Relaxed surfaces of AgHg2InS4 (I-42m)

Miller indices refer to the conventional cell with roughly a = 5.9 Å, c = 11.6 Å. A slab's termination, or an adsorbate's site, needn't be the most stable one. Unless it was free, the lattice is the bulk crystal's, which may come from another functional.

A (001) slab (3 Ag, 6 Hg, 3 In and 12 S atoms), relaxed in r2SCAN:
24
Lattice="5.9114 0 0 0 5.9114 0 0 0 31.7869" pbc="T T F"
Hg 0 2.956 8.43
S 1.737 1.41 8.6
S 4.174 4.502 8.6
Ag 0 0 9.924
In 2.956 2.956 10.149
S 4.449 1.497 11.497
S 1.462 4.415 11.497
Hg 2.956 0 12.956
Hg 0 2.956 13.034
S 1.461 1.438 14.49
S 4.451 4.473 14.49
In 0 0 15.893
Ag 2.956 2.956 15.893
S 4.451 1.438 17.297
S 1.461 4.473 17.297
Hg 2.956 0 18.831
Hg 0 2.956 18.753
S 1.462 1.497 20.29
S 4.449 4.415 20.29
In 2.956 2.956 21.638
Ag 0 0 21.863
S 4.174 1.41 23.187
S 1.737 4.502 23.187
Hg 0 2.956 23.357

A (001) slab (3 Ag, 6 Hg, 3 In and 12 S atoms), relaxed in r2SCAN with the first 12 atoms held:
24
Lattice="5.9114 0 0 0 5.9114 0 0 0 30.3832" pbc="T T F"
S 1.448 1.448 11.592
S 4.463 4.463 11.592
In 0 0 12.996
Ag 2.956 2.956 12.996
S 4.463 1.448 14.399
S 1.448 4.463 14.399
Hg 2.956 0 15.893
Hg 0 2.956 15.893
S 1.507 1.507 17.388
S 4.404 4.404 17.388
Ag 0 0 18.791
In 2.956 2.956 18.791
In 2.956 2.956 6.606
Ag 0 0 8.282
S 4.264 1.647 8.571
S 1.647 4.264 8.571
Hg 2.956 0 10.085
Hg 0 2.956 10.085
S 4.378 1.533 20.197
S 1.533 4.378 20.197
Hg 2.956 0 21.732
Hg 0 2.956 21.732
S 0.738 0.738 23.057
S 5.173 5.173 23.057

A (101) slab (6 Ag, 12 Hg, 6 In and 24 S atoms), relaxed in r2SCAN:
48
Lattice="5.9114 0 0 0 13.0116 0 0 0 30.1983" pbc="T T F"
S 4.693 4.514 7.732
S 1.687 10.867 7.795
Ag 5.9 12.442 8.218
Hg 2.982 3.612 9.008
S 4.149 0.723 9.135
S 1.522 7.023 9.075
Hg 0.315 9.221 9.103
In 5.838 5.253 9.747
In 2.949 11.665 9.773
S 1.26 3.254 10.59
S 4.303 9.711 10.571
Hg 5.805 0.954 11.027
Hg 2.838 7.559 11.153
S 4.482 5.743 11.784
S 1.538 12.212 11.778
Ag 2.946 3.794 12.448
Ag 5.883 10.316 12.485
S 4.508 1.883 13.11
S 1.505 8.397 13.189
Hg 0.014 6.409 13.807
Hg 2.956 13.006 13.804
S 1.452 4.379 14.445
S 4.369 10.919 14.448
In 0.001 2.467 15.079
In 2.957 8.994 15.119
S 1.414 0.542 15.75
S 4.408 7.082 15.754
Hg 2.97 5.051 16.392
Hg 0.001 11.466 16.394
S 4.461 3.063 17.009
S 1.552 9.578 17.088
Ag 2.928 1.144 17.713
Ag 5.902 7.667 17.75
S 1.526 5.718 18.414
S 4.494 12.26 18.42
Hg 5.794 3.901 19.045
Hg 2.85 10.507 19.171
S 1.347 1.75 19.628
S 4.216 8.207 19.608
In 5.905 12.807 20.426
In 2.882 6.207 20.451
Hg 3.271 2.239 21.096
S 4.478 4.438 21.123
S 1.193 10.737 21.064
Hg 0.026 7.848 21.19
Ag 2.944 12.03 21.98
S 4.643 0.593 22.404
S 1.738 6.946 22.466
